Relaxed crystal structures

Cu3TeSe2 (Imm2), relaxed in r2SCAN:
{"group": "Imm2", "cell": {"a": 3.893, "b": 11.74, "c": 5.673}, "sites": [["Cu", "4d", 0, 0.3237, 0], ["Cu", "2a", 0, 0, 0.9557], ["Se", "4d", 0, 0.1693, 0.7342], ["Te", "2b", 0, 0.5, 0.7405]]}

In3Te2S (Imm2), relaxed in r2SCAN:
{"group": "Imm2", "cell": {"a": 4.365, "b": 17.52, "c": 4.525}, "sites": [["In", "4d", 0, 0.3422, 0], ["In", "2a", 0, 0, -0.1315], ["Te", "4d", 0, 0.1607, 0.0151], ["S", "2b", 0, 0.5, 0.0248]]}

Cu2SbTeSe2 (Imm2), relaxed in r2SCAN:
{"group": "Imm2", "cell": {"a": 4.057, "b": 12.631, "c": 5.985}, "sites": [["Cu", "4d", 0, 0.3164, 0], ["Sb", "2a", 0, 0, 0.9478], ["Se", "4d", 0, 0.1855, 0.7142], ["Te", "2b", 0, 0.5, 0.8]]}

Ag3TeSe2 (Imm2), relaxed in PBEsol:
{"group": "Imm2", "cell": {"a": 3.004, "b": 13.256, "c": 7.339}, "sites": [["Ag", "4d", 0, 0.3254, 0], ["Ag", "2a", 0, 0, 0.9707], ["Se", "4d", 0, 0.1678, 0.7982], ["Te", "2b", 0, 0.5, 0.8009]]}

InSn2Te2Se (Imm2), relaxed in r2SCAN:
{"group": "Imm2", "cell": {"a": 4.427, "b": 18.321, "c": 4.506}, "sites": [["Sn", "4d", 0, 0.3413, 0], ["In", "2a", 0, 0, 0.9405], ["Te", "4d", 0, 0.1647, 0.0283], ["Se", "2b", 0, 0.5, 0.0192]]}

Cu3TeSe2 (Imm2), relaxed in r2SCAN:
{"group": "Imm2", "cell": {"a": 3.968, "b": 9.889, "c": 6.386}, "sites": [["Cu", "4d", 0, 0.3129, 0], ["Cu", "2a", 0, 0, 0.9631], ["Se", "4d", 0, 0.1741, 0.7014], ["Te", "2b", 0, 0.5, 0.719]]}

Cu3TeSe2 (Imm2), relaxed in PBEsol:
{"group": "Imm2", "cell": {"a": 3.929, "b": 9.314, "c": 6.531}, "sites": [["Cu", "4d", 0, 0.2982, 0], ["Cu", "2a", 0, 0, 0.9697], ["Se", "4d", 0, 0.1711, 0.6925], ["Te", "2b", 0, 0.5, 0.7196]]}

AgSn2TeSe2 (I4/mmm), relaxed in r2SCAN:
{"group": "I4/mmm", "cell": {"a": 4.144, "c": 18.41}, "sites": [["Ag", "2a", 0, 0, 0], ["Sn", "4e", 0, 0, 0.3313], ["Te", "2b", 0, 0, 0.5], ["Se", "4e", 0, 0, 0.1721]]}

In2GeTe3 (Imm2), relaxed in r2SCAN:
{"group": "Imm2", "cell": {"a": 4.285, "b": 18.855, "c": 4.392}, "sites": [["In", "4d", 0, 0.3322, 0], ["Ge", "2a", 0, 0, 0.9696], ["Te", "4d", 0, 0.1636, 0.0034], ["Te", "2b", 0, 0.5, 0.054]]}

CuTe2 (Imm2), relaxed in PBEsol:
{"group": "Imm2", "cell": {"a": 4.252, "b": 12.847, "c": 6.342}, "sites": [["Cu", "4d", 0, 0.324, 0], ["Te", "2a", 0, 0, 0.9776], ["Te", "4d", 0, 0.1868, 0.7135], ["Te", "2b", 0, 0.5, 0.829]]}

Pb5Te (Imm2), relaxed in r2SCAN:
{"group": "Imm2", "cell": {"a": 5.581, "b": 6.725, "c": 10.367}, "sites": [["Te", "2a", 0, 0, 0.05], ["Pb", "2b", 0, 0.5, -0.0839], ["Pb", "4d", 0, 0.2535, 0.3173], ["Pb", "4d", 0, 0.2466, 0.6396]]}

InSn2TeSe2 (Imm2), relaxed in r2SCAN:
{"group": "Imm2", "cell": {"a": 4.269, "b": 18.617, "c": 4.344}, "sites": [["Sn", "4d", 0, 0.3268, 0], ["In", "2a", 0, 0, 1.03], ["Se", "4d", 0, 0.1672, 0.0577], ["Te", "2b", 0, 0.5, 0.0331]]}

TlSn2TeSe2 (Imm2), relaxed in r2SCAN:
{"group": "Imm2", "cell": {"a": 4.268, "b": 19.087, "c": 4.419}, "sites": [["Sn", "4d", 0, 0.3251, 0], ["Tl", "2a", 0, 0, 0.0048], ["Se", "4d", 0, 0.1744, 0.0692], ["Te", "2b", 0, 0.5, 0.0057]]}

TlGe2Te3 (Imm2), relaxed in r2SCAN:
{"group": "Imm2", "cell": {"a": 4.248, "b": 18.911, "c": 4.459}, "sites": [["Ge", "4d", 0, 0.3267, 0], ["Tl", "2a", 0, 0, -0.0044], ["Te", "4d", 0, 0.1755, 0.0862], ["Te", "2b", 0, 0.5, 0.0024]]}

NbTeSe (Imm2), relaxed in PBEsol:
{"group": "Imm2", "cell": {"a": 3.516, "b": 14.374, "c": 6.133}, "sites": [["Nb", "2a", 0, 0, 0.041], ["Nb", "2b", 0, 0.5, 0], ["Se", "4d", 0, 0.1172, 0.3561], ["Te", "4d", 0, 0.3738, 0.3507]]}

Cu3TeS2 (Imm2), relaxed in r2SCAN:
{"group": "Imm2", "cell": {"a": 3.683, "b": 11.425, "c": 5.547}, "sites": [["Cu", "4d", 0, 0.3164, 0], ["Cu", "2a", 0, 0, 0.9178], ["S", "4d", 0, 0.1718, 0.729], ["Te", "2b", 0, 0.5, 0.7353]]}
